Relaxed structures from a DFT study of these cases:
- a single Cu adatom on bare α-Al2O3(0001)
- a 2-atom Cu cluster on bare α-Al2O3(0001)
- a 3-atom Cu cluster on bare α-Al2O3(0001)
- a 4-atom Cu cluster on bare α-Al2O3(0001)
- a 5-atom Cu cluster on bare α-Al2O3(0001)
- a 6-atom Cu cluster on bare α-Al2O3(0001)

They can include metastable forms and reference structures, such as a clean host or a free molecule. Learned potentials proposed many of the starting structures, and made any amorphous part.

A slab (Al56Cu4O84), relaxed in r2SCAN+rVV10 with the first 35 atoms held:
144
Lattice="12.5758 0 0 -6.2879 10.891 0 0 0 25.3" pbc="T T F"
Al 0.001 0 2
Al 8.085 1.556 2
Al 3.594 3.112 2
Al -0.897 4.668 2
Al 7.187 6.224 2
Al 2.696 7.78 2
Al -1.796 9.336 2
O 11.002 0.59 2.137
O 1.299 1.069 2.137
O 3.871 1.453 2.137
O 6.511 2.146 2.137
O 9.383 2.625 2.137
O -0.621 3.009 2.137
O 2.019 3.702 2.137
O 4.892 4.181 2.137
O 7.464 4.565 2.137
O -2.472 5.258 2.137
O 0.401 5.737 2.137
O 2.972 6.121 2.137
O 5.612 6.814 2.137
O -4.091 7.293 2.137
O -1.519 7.677 2.137
O 1.121 8.369 2.137
O 3.994 8.848 2.137
O 6.565 9.233 2.137
O -3.37 9.925 2.137
O -0.498 10.404 2.137
O 2.074 10.789 2.137
Al 5.39 1.038 3.002
Al 0.899 2.593 3.002
Al 8.984 4.149 3.002
Al 4.492 5.705 3.002
Al 0.001 7.261 3.002
Al -4.49 8.817 3.002
Al 3.594 10.373 3.002
Al 2.697 0.514 3.285
Al 10.777 2.075 3.287
Al 6.29 3.632 3.287
Al 1.8 5.187 3.278
Al -2.695 6.746 3.287
Al 5.393 8.297 3.282
Al 0.895 9.854 3.284
O 4.278 0.061 4.281
O 6.799 0.558 4.291
O 9.591 0.934 4.29
O -0.217 1.616 4.292
O 2.302 2.116 4.28
O 5.113 2.482 4.275
O 7.877 3.173 4.289
O 10.401 3.665 4.304
O 0.601 4.035 4.282
O 3.375 4.717 4.28
O 5.896 5.228 4.284
O 8.699 5.598 4.29
O -1.119 6.292 4.277
O 1.393 6.782 4.262
O 4.209 7.16 4.264
O 6.974 7.846 4.28
O -3.096 8.346 4.277
O -0.29 8.717 4.279
O 2.484 9.405 4.269
O 4.993 9.897 4.281
O -4.784 10.28 4.291
Al 2.691 7.778 5.117
Al 8.086 1.558 5.189
Al 3.617 3.098 5.173
Al -0.897 4.696 5.179
Al 7.19 6.233 5.187
Al -1.803 9.334 5.181
Al 6.276 10.879 5.194
Al 0.901 2.581 5.525
Al 5.397 1.028 5.592
Al 8.982 4.149 5.599
Al 4.508 5.698 5.604
Al -0.01 7.28 5.612
Al -4.489 8.818 5.593
Al 3.591 10.373 5.583
O 0.21 5.621 6.435
O 2.967 6.341 6.393
O 1.318 8.287 6.432
O 8.386 0.078 6.522
O 11.164 0.467 6.487
O 1.111 1.012 6.512
O 3.888 1.657 6.469
O 6.688 2.025 6.493
O 9.204 2.526 6.495
O 2.152 3.574 6.485
O 4.694 4.062 6.459
O 7.467 4.769 6.494
O -2.282 5.131 6.488
O 5.794 6.712 6.462
O 8.299 7.202 6.49
O -1.532 7.893 6.457
O 3.813 8.758 6.473
O 6.573 9.446 6.485
O -3.2 9.818 6.482
O -0.681 10.305 6.485
O -0.52 3.183 6.591
Al 1.81 5.219 7.348
Al 2.714 0.513 7.497
Al 10.766 2.064 7.524
Al 6.265 3.654 7.504
Al -2.683 6.752 7.494
Al 5.381 8.27 7.481
Al 0.874 9.817 7.494
Al 2.696 7.761 7.639
Al 8.067 1.556 7.772
Al 3.607 3.125 7.765
Al -0.889 4.722 7.8
Al 7.152 6.213 7.777
Al -1.782 9.309 7.768
Al 6.275 10.87 7.789
Al 0.868 2.589 8.309
O 3.194 4.693 8.545
O 1.508 6.694 8.474
O 6.968 0.424 8.641
O -0.414 1.509 8.624
O 2.458 2.021 8.579
O 5.108 2.689 8.641
O 7.676 3.087 8.637
O -2.014 3.58 8.636
O 5.998 5.135 8.625
O 8.695 5.81 8.627
O -1.269 6.24 8.618
O 4.166 7.316 8.591
O 6.767 7.744 8.638
O -2.92 8.226 8.637
O -0.266 8.874 8.607
O 5.147 9.756 8.63
O -4.767 10.463 8.623
O -2.186 10.846 8.63
O 9.583 1.137 8.65
O 0.669 4.278 8.667
O 2.317 9.218 8.705
Al 3.578 10.367 8.723
Al 5.394 1.028 8.778
Al 8.979 4.154 8.781
Al -4.498 8.805 8.767
Al 4.468 5.703 9.207
Al -0.005 7.273 9.203
Cu 1.747 5.261 10.183
Cu 2.613 7.529 10.324
Cu 3.636 5.803 11.532
Cu 0.697 6.906 11.53

A slab (Al56Cu4O84), relaxed in r2SCAN+rVV10 with the first 35 atoms held:
144
Lattice="12.5758 0 0 -6.2879 10.891 0 0 0 25.3" pbc="T T F"
Al 0.001 0 2
Al 8.085 1.556 2
Al 3.594 3.112 2
Al -0.897 4.668 2
Al 7.187 6.224 2
Al 2.696 7.78 2
Al -1.796 9.336 2
O 11.002 0.59 2.137
O 1.299 1.069 2.137
O 3.871 1.453 2.137
O 6.511 2.146 2.137
O 9.383 2.625 2.137
O -0.621 3.009 2.137
O 2.019 3.702 2.137
O 4.892 4.181 2.137
O 7.464 4.565 2.137
O -2.472 5.258 2.137
O 0.401 5.737 2.137
O 2.972 6.121 2.137
O 5.612 6.814 2.137
O -4.091 7.293 2.137
O -1.519 7.677 2.137
O 1.121 8.369 2.137
O 3.994 8.848 2.137
O 6.565 9.233 2.137
O -3.37 9.925 2.137
O -0.498 10.404 2.137
O 2.074 10.789 2.137
Al 5.39 1.038 3.002
Al 0.899 2.593 3.002
Al 8.984 4.149 3.002
Al 4.492 5.705 3.002
Al 0.001 7.261 3.002
Al -4.49 8.817 3.002
Al 3.594 10.373 3.002
Al 2.692 0.515 3.279
Al 10.781 2.075 3.284
Al 6.294 3.63 3.284
Al 1.792 5.188 3.283
Al -2.696 6.742 3.287
Al 5.396 8.3 3.286
Al 0.9 9.856 3.284
O 4.288 0.068 4.275
O 6.792 0.567 4.286
O 9.592 0.934 4.281
O -0.222 1.62 4.267
O 2.3 2.117 4.268
O 5.104 2.509 4.291
O 7.868 3.171 4.282
O 10.381 3.674 4.277
O 0.614 4.049 4.281
O 3.387 4.734 4.283
O 5.893 5.231 4.293
O 8.699 5.595 4.276
O -1.105 6.287 4.283
O 1.419 6.783 4.3
O 4.197 7.154 4.294
O 6.962 7.824 4.291
O -3.089 8.331 4.277
O -0.281 8.715 4.291
O 2.475 9.402 4.282
O 4.986 9.893 4.272
O -4.779 10.258 4.266
Al 8.095 1.561 5.182
Al 3.572 3.109 5.156
Al -0.905 4.664 5.179
Al 7.211 6.209 5.2
Al 2.697 7.809 5.192
Al -1.801 9.332 5.17
Al 6.285 10.884 5.154
Al 4.503 5.713 5.529
Al 5.41 1.041 5.575
Al 0.879 2.6 5.602
Al 8.992 4.147 5.594
Al -0.001 7.257 5.591
Al -4.505 8.802 5.616
Al 3.598 10.378 5.593
O 1.104 0.956 6.399
O 3.89 1.669 6.444
O 6.547 9.444 6.446
O -3.168 9.82 6.425
O 8.37 0.103 6.481
O 11.173 0.483 6.473
O 6.681 2.038 6.494
O 9.202 2.527 6.485
O -0.63 3.227 6.453
O 2.218 3.591 6.454
O 7.488 4.766 6.482
O -2.297 5.149 6.486
O 0.222 5.638 6.479
O 5.746 6.679 6.537
O 8.29 7.173 6.468
O -1.507 7.886 6.484
O 1.305 8.237 6.495
O 3.8 8.755 6.481
O -0.687 10.331 6.511
O 4.7 4.158 6.56
O 3.041 6.268 6.565
Al 2.66 0.504 7.31
Al 10.813 2.074 7.487
Al 6.321 3.642 7.513
Al 1.757 5.15 7.474
Al -2.706 6.754 7.498
Al 5.424 8.326 7.527
Al 0.902 9.851 7.488
Al 0.01 0.01 7.729
Al 3.573 3.072 7.737
Al 8.108 1.553 7.762
Al -0.893 4.648 7.763
Al 7.216 6.259 7.816
Al 2.708 7.783 7.8
Al -1.829 9.322 7.764
Al 4.509 5.704 8.27
O 2.417 1.948 8.518
O -4.728 10.433 8.49
O 6.989 0.442 8.635
O 9.622 1.138 8.63
O -0.358 1.532 8.595
O 5.094 2.68 8.614
O 7.698 3.067 8.644
O -2.009 3.55 8.638
O 0.635 4.183 8.59
O 6.079 5.119 8.613
O -1.289 6.184 8.625
O 1.569 6.651 8.634
O 4.236 7.359 8.615
O 6.845 7.802 8.634
O -2.96 8.244 8.609
O -0.289 8.923 8.626
O 2.3 9.307 8.644
O 5.187 9.807 8.638
O -2.219 10.882 8.646
Al 5.417 1.031 8.724
O 3.203 4.608 8.687
O 8.727 5.801 8.653
Al 8.993 4.142 8.787
Al -0.002 7.263 8.774
Al 3.606 10.373 8.794
Al 0.891 2.559 9.179
Al -4.477 8.85 9.204
Cu 2.577 0.458 10.119
Cu 2.476 3.95 10.41
Cu 1.665 2.091 11.512
Cu -4.395 9.742 11.565

A slab (Al56Cu4O84), relaxed in r2SCAN+rVV10 with the first 35 atoms held:
144
Lattice="12.5758 0 0 -6.2879 10.891 0 0 0 25.3" pbc="T T F"
Al 0.001 0 2
Al 8.085 1.556 2
Al 3.594 3.112 2
Al -0.897 4.668 2
Al 7.187 6.224 2
Al 2.696 7.78 2
Al -1.796 9.336 2
O 11.002 0.59 2.137
O 1.299 1.069 2.137
O 3.871 1.453 2.137
O 6.511 2.146 2.137
O 9.383 2.625 2.137
O -0.621 3.009 2.137
O 2.019 3.702 2.137
O 4.892 4.181 2.137
O 7.464 4.565 2.137
O -2.472 5.258 2.137
O 0.401 5.737 2.137
O 2.972 6.121 2.137
O 5.612 6.814 2.137
O -4.091 7.293 2.137
O -1.519 7.677 2.137
O 1.121 8.369 2.137
O 3.994 8.848 2.137
O 6.565 9.233 2.137
O -3.37 9.925 2.137
O -0.498 10.404 2.137
O 2.074 10.789 2.137
Al 5.39 1.038 3.002
Al 0.899 2.593 3.002
Al 8.984 4.149 3.002
Al 4.492 5.705 3.002
Al 0.001 7.261 3.002
Al -4.49 8.817 3.002
Al 3.594 10.373 3.002
Al 2.696 0.518 3.282
Al 10.78 2.074 3.283
Al 6.288 3.633 3.281
Al 1.799 5.187 3.282
Al -2.695 6.743 3.285
Al 5.391 8.297 3.285
Al 0.899 9.854 3.284
O 4.277 0.06 4.282
O 6.793 0.558 4.282
O 9.594 0.935 4.286
O -0.216 1.618 4.284
O 2.299 2.112 4.272
O 5.106 2.481 4.27
O 7.874 3.173 4.283
O 10.385 3.67 4.285
O 0.606 4.049 4.282
O 3.375 4.733 4.272
O 5.898 5.229 4.273
O 8.699 5.602 4.282
O -1.112 6.285 4.287
O 1.395 6.791 4.28
O 4.207 7.159 4.279
O 6.977 7.847 4.276
O -3.085 8.341 4.285
O -0.286 8.713 4.287
O 2.472 9.397 4.289
O 4.993 9.898 4.282
O -4.777 10.269 4.283
Al 3.596 3.111 5.15
Al 8.085 1.554 5.175
Al -0.9 4.666 5.179
Al 7.184 6.232 5.17
Al 2.699 7.776 5.175
Al -1.795 9.338 5.181
Al -6.287 10.887 5.179
Al 5.389 1.031 5.588
Al 0.896 2.586 5.579
Al 8.99 4.153 5.583
Al 4.49 5.713 5.61
Al -0.001 7.265 5.576
Al -4.489 8.817 5.589
Al 3.593 10.373 5.591
O 2.191 3.581 6.442
O 4.717 4.057 6.415
O 2.95 6.349 6.441
O 8.368 0.108 6.486
O 11.175 0.482 6.483
O 1.116 0.975 6.479
O 3.886 1.661 6.477
O 6.692 2.038 6.468
O 9.192 2.542 6.5
O -0.606 3.224 6.484
O 7.476 4.772 6.469
O -2.293 5.144 6.48
O 0.229 5.662 6.503
O 5.81 6.7 6.456
O 8.304 7.198 6.478
O -1.501 7.881 6.491
O 1.272 8.234 6.531
O 3.804 8.756 6.471
O 6.577 9.439 6.481
O -3.191 9.817 6.482
O -0.68 10.309 6.479
Al 6.275 3.649 7.365
Al 1.834 5.171 7.421
Al 2.701 0.529 7.476
Al 10.783 2.075 7.485
Al -2.705 6.742 7.478
Al 5.389 8.277 7.48
Al 0.899 9.86 7.49
Al 3.602 3.13 7.72
Al 8.079 1.562 7.763
Al -0.889 4.668 7.766
Al 7.16 6.223 7.759
Al 2.734 7.767 7.764
Al -1.799 9.348 7.763
Al -6.286 10.889 7.76
O 3.243 4.681 8.482
O 6.961 0.463 8.635
O 9.6 1.143 8.633
O -0.388 1.532 8.625
O 2.493 2.024 8.615
O 5.135 2.698 8.605
O 7.656 3.103 8.644
O -2.014 3.562 8.635
O 0.648 4.26 8.621
O 6.014 5.101 8.599
O 8.69 5.802 8.618
O -1.298 6.193 8.622
O 4.248 7.321 8.567
O 6.792 7.745 8.631
O -2.918 8.231 8.623
O -0.28 8.939 8.634
O 2.305 9.298 8.626
O 5.169 9.783 8.624
O -4.761 10.481 8.625
O -2.193 10.872 8.636
O 1.598 6.666 8.726
Al -0.001 7.276 8.663
Al 0.914 2.598 8.782
Al 8.989 4.153 8.796
Al -4.492 8.819 8.781
Al 3.597 10.373 8.79
Al 5.389 1.034 8.873
Al 4.462 5.719 9.214
Cu 6.034 3.778 10.234
Cu 2.476 5.946 10.499
Cu 4.323 4.954 11.511
Cu 5.934 3.471 12.448

A slab (Al56Cu4O84), relaxed in PBEsol with the first 35 atoms held:
144
Lattice="12.5758 0 0 -6.2879 10.891 0 0 0 25.3" pbc="T T F"
Al 0.001 0 2
Al 8.085 1.556 2
Al 3.594 3.112 2
Al -0.897 4.668 2
Al 7.187 6.224 2
Al 2.696 7.78 2
Al -1.796 9.336 2
O 11.002 0.59 2.137
O 1.299 1.069 2.137
O 3.871 1.453 2.137
O 6.511 2.146 2.137
O 9.383 2.625 2.137
O -0.621 3.009 2.137
O 2.019 3.702 2.137
O 4.892 4.181 2.137
O 7.464 4.565 2.137
O -2.472 5.258 2.137
O 0.401 5.737 2.137
O 2.972 6.121 2.137
O 5.612 6.814 2.137
O -4.091 7.293 2.137
O -1.519 7.677 2.137
O 1.121 8.369 2.137
O 3.994 8.848 2.137
O 6.565 9.233 2.137
O -3.37 9.925 2.137
O -0.498 10.404 2.137
O 2.074 10.789 2.137
Al 5.39 1.038 3.002
Al 0.899 2.593 3.002
Al 8.984 4.149 3.002
Al 4.492 5.705 3.002
Al 0.001 7.261 3.002
Al -4.49 8.817 3.002
Al 3.594 10.373 3.002
Al 2.69 0.519 3.295
Al 10.782 2.07 3.297
Al 6.29 3.634 3.298
Al 1.797 5.191 3.297
Al -2.693 6.74 3.29
Al 5.39 8.301 3.3
Al 0.903 9.85 3.291
O 4.281 0.071 4.278
O 6.792 0.565 4.29
O 9.596 0.942 4.294
O -0.206 1.617 4.291
O 2.324 2.109 4.316
O 5.094 2.49 4.306
O 7.861 3.167 4.307
O 10.385 3.666 4.291
O 0.628 4.035 4.287
O 3.378 4.74 4.294
O 5.9 5.22 4.306
O 8.69 5.587 4.288
O -1.114 6.275 4.285
O 1.403 6.784 4.292
O 4.207 7.156 4.301
O 6.963 7.845 4.286
O -3.103 8.334 4.266
O -0.283 8.725 4.277
O 2.483 9.405 4.284
O 4.989 9.899 4.285
O -4.778 10.272 4.287
Al -1.815 9.327 5.13
Al 8.092 1.541 5.213
Al 3.595 3.148 5.206
Al -0.877 4.655 5.185
Al 7.185 6.236 5.192
Al 2.696 7.792 5.203
Al 6.285 10.885 5.196
Al 5.395 1.034 5.545
Al 0.909 2.579 5.609
Al 8.979 4.137 5.565
Al 4.488 5.719 5.616
Al 0.022 7.256 5.621
Al -4.507 8.827 5.629
Al 3.601 10.369 5.605
O 8.293 7.168 6.446
O -1.529 7.894 6.398
O -3.175 9.835 6.444
O 8.38 0.108 6.495
O 11.175 0.482 6.5
O 1.125 0.966 6.511
O 6.644 2.014 6.528
O 9.19 2.549 6.521
O -0.601 3.21 6.493
O 2.212 3.563 6.519
O 4.703 4.087 6.504
O -2.323 5.131 6.498
O 0.209 5.617 6.478
O 2.97 6.325 6.518
O 5.793 6.696 6.51
O 1.312 8.273 6.471
O 3.809 8.758 6.512
O 6.551 9.448 6.475
O -0.682 10.347 6.511
O 3.965 1.573 6.63
O 7.528 4.756 6.577
Al -2.686 6.759 7.365
Al 2.659 0.457 7.547
Al 10.795 2.068 7.515
Al 1.773 5.217 7.542
Al 5.398 8.306 7.523
Al 0.903 9.83 7.517
Al 6.275 3.645 7.558
Al -1.795 9.291 7.667
Al 8.077 1.537 7.827
Al 3.581 3.123 7.834
Al -0.88 4.688 7.788
Al 7.2 6.279 7.815
Al 2.654 7.771 7.809
Al 6.298 10.86 7.795
Al 5.353 1.042 8.316
Al 8.973 4.152 8.493
O -3.006 8.233 8.477
O 6.928 0.424 8.621
O -2.008 3.569 8.629
O -1.302 6.251 8.591
O -0.304 8.868 8.569
O 9.611 1.143 8.665
O -0.403 1.504 8.662
O 2.48 1.969 8.68
O 5.11 2.707 8.667
O 7.674 3.075 8.661
O 0.622 4.251 8.672
O 3.175 4.652 8.683
O 6.082 5.143 8.675
O 8.754 5.852 8.707
O 1.5 6.692 8.669
O 4.2 7.38 8.667
O 6.805 7.791 8.653
O 2.273 9.3 8.68
O 5.17 9.776 8.675
O -4.768 10.425 8.654
O -2.169 10.761 8.736
Al 0.899 2.579 8.77
Al 4.492 5.718 8.793
Al 3.587 10.365 8.769
Al -0.032 7.29 9.257
Al -4.504 8.817 9.256
Cu -2.647 7.02 10.194
Cu -2.022 9.441 10.328
Cu -0.884 7.741 11.544
Cu -3.766 8.537 11.596

A slab (Al56Cu4O84), relaxed in rev-vdW-DF2 with the first 35 atoms held:
144
Lattice="12.5758 0 0 -6.2879 10.891 0 0 0 25.3" pbc="T T F"
Al 0.001 0 2
Al 8.085 1.556 2
Al 3.594 3.112 2
Al -0.897 4.668 2
Al 7.187 6.224 2
Al 2.696 7.78 2
Al -1.796 9.336 2
O 11.002 0.59 2.137
O 1.299 1.069 2.137
O 3.871 1.453 2.137
O 6.511 2.146 2.137
O 9.383 2.625 2.137
O -0.621 3.009 2.137
O 2.019 3.702 2.137
O 4.892 4.181 2.137
O 7.464 4.565 2.137
O -2.472 5.258 2.137
O 0.401 5.737 2.137
O 2.972 6.121 2.137
O 5.612 6.814 2.137
O -4.091 7.293 2.137
O -1.519 7.677 2.137
O 1.121 8.369 2.137
O 3.994 8.848 2.137
O 6.565 9.233 2.137
O -3.37 9.925 2.137
O -0.498 10.404 2.137
O 2.074 10.789 2.137
Al 5.39 1.038 3.002
Al 0.899 2.593 3.002
Al 8.984 4.149 3.002
Al 4.492 5.705 3.002
Al 0.001 7.261 3.002
Al -4.49 8.817 3.002
Al 3.594 10.373 3.002
Al 2.691 0.519 3.303
Al 10.782 2.072 3.305
Al 6.29 3.634 3.306
Al 1.796 5.19 3.304
Al -2.694 6.739 3.299
Al 5.391 8.3 3.307
Al 0.903 9.851 3.299
O 4.279 0.07 4.291
O 6.792 0.564 4.301
O 9.599 0.938 4.299
O -0.208 1.618 4.301
O 2.323 2.11 4.323
O 5.095 2.489 4.316
O 7.86 3.167 4.314
O 10.385 3.666 4.301
O 0.624 4.038 4.299
O 3.375 4.739 4.301
O 5.896 5.221 4.308
O 8.691 5.591 4.297
O -1.113 6.278 4.293
O 1.403 6.784 4.3
O 4.205 7.158 4.305
O 6.965 7.841 4.297
O -3.1 8.335 4.281
O -0.284 8.726 4.29
O 2.482 9.402 4.293
O 4.993 9.897 4.295
O -4.777 10.273 4.296
Al 8.098 1.542 5.214
Al 3.594 3.146 5.213
Al -0.886 4.66 5.195
Al 7.184 6.227 5.204
Al 2.696 7.79 5.211
Al -1.812 9.328 5.151
Al 6.287 10.886 5.204
Al 5.396 1.036 5.571
Al 0.906 2.584 5.627
Al 8.976 4.139 5.609
Al 4.488 5.719 5.63
Al 0.02 7.257 5.634
Al -4.506 8.821 5.641
Al 3.601 10.367 5.622
O -1.528 7.892 6.431
O 8.377 0.104 6.511
O 11.177 0.483 6.517
O 1.124 0.968 6.523
O 6.652 2.024 6.545
O 9.195 2.529 6.524
O -0.61 3.212 6.515
O 2.211 3.571 6.534
O 4.702 4.086 6.518
O -2.309 5.14 6.511
O 0.214 5.62 6.5
O 2.971 6.325 6.53
O 5.789 6.7 6.523
O 8.3 7.167 6.48
O 1.31 8.273 6.491
O 3.812 8.754 6.526
O 6.553 9.447 6.494
O -3.179 9.83 6.478
O -0.682 10.345 6.533
O 3.951 1.581 6.639
O 7.496 4.769 6.563
Al -2.682 6.753 7.399
Al 10.79 2.071 7.521
Al 1.778 5.213 7.55
Al 5.397 8.303 7.532
Al 0.905 9.831 7.53
Al 2.658 0.466 7.554
Al 6.281 3.652 7.553
Al -1.797 9.292 7.704
Al 8.087 1.542 7.827
Al 3.582 3.124 7.845
Al -0.885 4.69 7.804
Al 7.2 6.266 7.825
Al 2.664 7.772 7.823
Al 6.293 10.867 7.81
Al 5.362 1.043 8.42
O -2.997 8.229 8.536
O -1.3 6.246 8.633
O -0.299 8.869 8.6
O 6.944 0.43 8.652
O 9.61 1.144 8.695
O -0.4 1.511 8.686
O 2.478 1.977 8.707
O 5.114 2.714 8.691
O 7.68 3.075 8.691
O -2.004 3.571 8.678
O 0.619 4.25 8.697
O 3.183 4.652 8.707
O 6.081 5.14 8.702
O 1.515 6.689 8.687
O 4.203 7.373 8.694
O 6.804 7.782 8.668
O 2.282 9.3 8.705
O 5.167 9.78 8.7
O -4.769 10.433 8.671
Al 8.982 4.145 8.787
O 8.743 5.842 8.76
O -2.169 10.764 8.774
Al 0.899 2.583 8.864
Al 4.494 5.717 8.883
Al 3.589 10.368 8.864
Al -0.014 7.284 9.265
Al -4.518 8.822 9.259
Cu -2.631 7.066 10.314
Cu -2.011 9.469 10.449
Cu -0.74 7.736 11.59
Cu -3.907 8.613 11.627

A slab (Al56Cu4O84), relaxed in PBEsol with the first 35 atoms held:
144
Lattice="12.5758 0 0 -6.2879 10.891 0 0 0 25.3" pbc="T T F"
Al 0.001 0 2
Al 8.085 1.556 2
Al 3.594 3.112 2
Al -0.897 4.668 2
Al 7.187 6.224 2
Al 2.696 7.78 2
Al -1.796 9.336 2
O 11.002 0.59 2.137
O 1.299 1.069 2.137
O 3.871 1.453 2.137
O 6.511 2.146 2.137
O 9.383 2.625 2.137
O -0.621 3.009 2.137
O 2.019 3.702 2.137
O 4.892 4.181 2.137
O 7.464 4.565 2.137
O -2.472 5.258 2.137
O 0.401 5.737 2.137
O 2.972 6.121 2.137
O 5.612 6.814 2.137
O -4.091 7.293 2.137
O -1.519 7.677 2.137
O 1.121 8.369 2.137
O 3.994 8.848 2.137
O 6.565 9.233 2.137
O -3.37 9.925 2.137
O -0.498 10.404 2.137
O 2.074 10.789 2.137
Al 5.39 1.038 3.002
Al 0.899 2.593 3.002
Al 8.984 4.149 3.002
Al 4.492 5.705 3.002
Al 0.001 7.261 3.002
Al -4.49 8.817 3.002
Al 3.594 10.373 3.002
Al 2.696 0.518 3.294
Al 10.78 2.074 3.295
Al 6.288 3.633 3.294
Al 1.799 5.186 3.295
Al -2.696 6.744 3.297
Al 5.391 8.297 3.296
Al 0.899 9.855 3.296
O 4.276 0.064 4.291
O 6.792 0.557 4.292
O 9.594 0.933 4.295
O -0.217 1.621 4.293
O 2.298 2.112 4.282
O 5.107 2.481 4.28
O 7.871 3.175 4.294
O 10.382 3.667 4.293
O 0.606 4.054 4.296
O 3.374 4.734 4.281
O 5.897 5.227 4.283
O 8.7 5.602 4.291
O -1.112 6.285 4.297
O 1.394 6.791 4.289
O 4.211 7.159 4.286
O 6.978 7.849 4.285
O -3.081 8.338 4.298
O -0.285 8.713 4.298
O 2.467 9.394 4.303
O 4.991 9.896 4.291
O -4.774 10.27 4.292
Al 8.084 1.554 5.189
Al 3.596 3.112 5.165
Al -0.909 4.662 5.197
Al 7.185 6.232 5.184
Al 2.707 7.769 5.189
Al -1.794 9.345 5.2
Al -6.287 10.887 5.19
Al 5.39 1.035 5.602
Al 0.897 2.59 5.594
Al 8.985 4.152 5.598
Al 4.493 5.709 5.629
Al -0.002 7.264 5.567
Al -4.488 8.815 5.604
Al 3.591 10.373 5.605
O 4.721 4.052 6.435
O 8.366 0.106 6.506
O 11.173 0.483 6.5
O 1.116 0.977 6.496
O 3.888 1.66 6.5
O 6.689 2.038 6.493
O 9.193 2.54 6.517
O -0.606 3.228 6.503
O 2.191 3.583 6.464
O 7.474 4.772 6.493
O -2.296 5.141 6.496
O 0.231 5.685 6.542
O 2.952 6.349 6.455
O 5.812 6.702 6.473
O 8.306 7.197 6.498
O -1.487 7.872 6.523
O 3.799 8.755 6.488
O 6.577 9.439 6.498
O -3.189 9.815 6.501
O -0.681 10.315 6.499
O 1.248 8.219 6.577
Al 6.275 3.651 7.408
Al 2.7 0.529 7.503
Al 10.782 2.076 7.51
Al 1.842 5.173 7.465
Al -2.71 6.737 7.517
Al 5.392 8.277 7.504
Al 0.897 9.866 7.53
Al 3.605 3.13 7.748
Al 0.002 -0.001 7.782
Al 8.08 1.565 7.788
Al -0.895 4.667 7.804
Al 7.155 6.224 7.788
Al 2.742 7.764 7.797
Al -1.799 9.349 7.801
O 3.246 4.676 8.517
Al 0.007 7.275 8.463
O 2.502 2.017 8.647
O 6.008 5.102 8.639
O -1.304 6.197 8.643
O 4.258 7.326 8.598
O 6.973 0.461 8.677
O 9.601 1.154 8.665
O -0.398 1.529 8.656
O 5.135 2.71 8.657
O 7.647 3.101 8.676
O -2.012 3.555 8.672
O 0.649 4.265 8.65
O 8.685 5.812 8.658
O 1.603 6.663 8.748
O 6.783 7.744 8.665
O -2.916 8.227 8.656
O -0.276 8.944 8.66
O 2.302 9.296 8.657
O 5.178 9.777 8.654
O -4.762 10.492 8.657
O -2.206 10.869 8.674
Al 0.916 2.596 8.778
Al 8.985 4.154 8.8
Al -4.495 8.822 8.784
Al 3.6 10.376 8.789
Al 5.39 1.031 8.861
Al 4.447 5.725 9.269
Cu 5.973 3.839 10.293
Cu 2.468 6.055 10.538
Cu 4.289 5.049 11.577
Cu 5.91 3.604 12.523
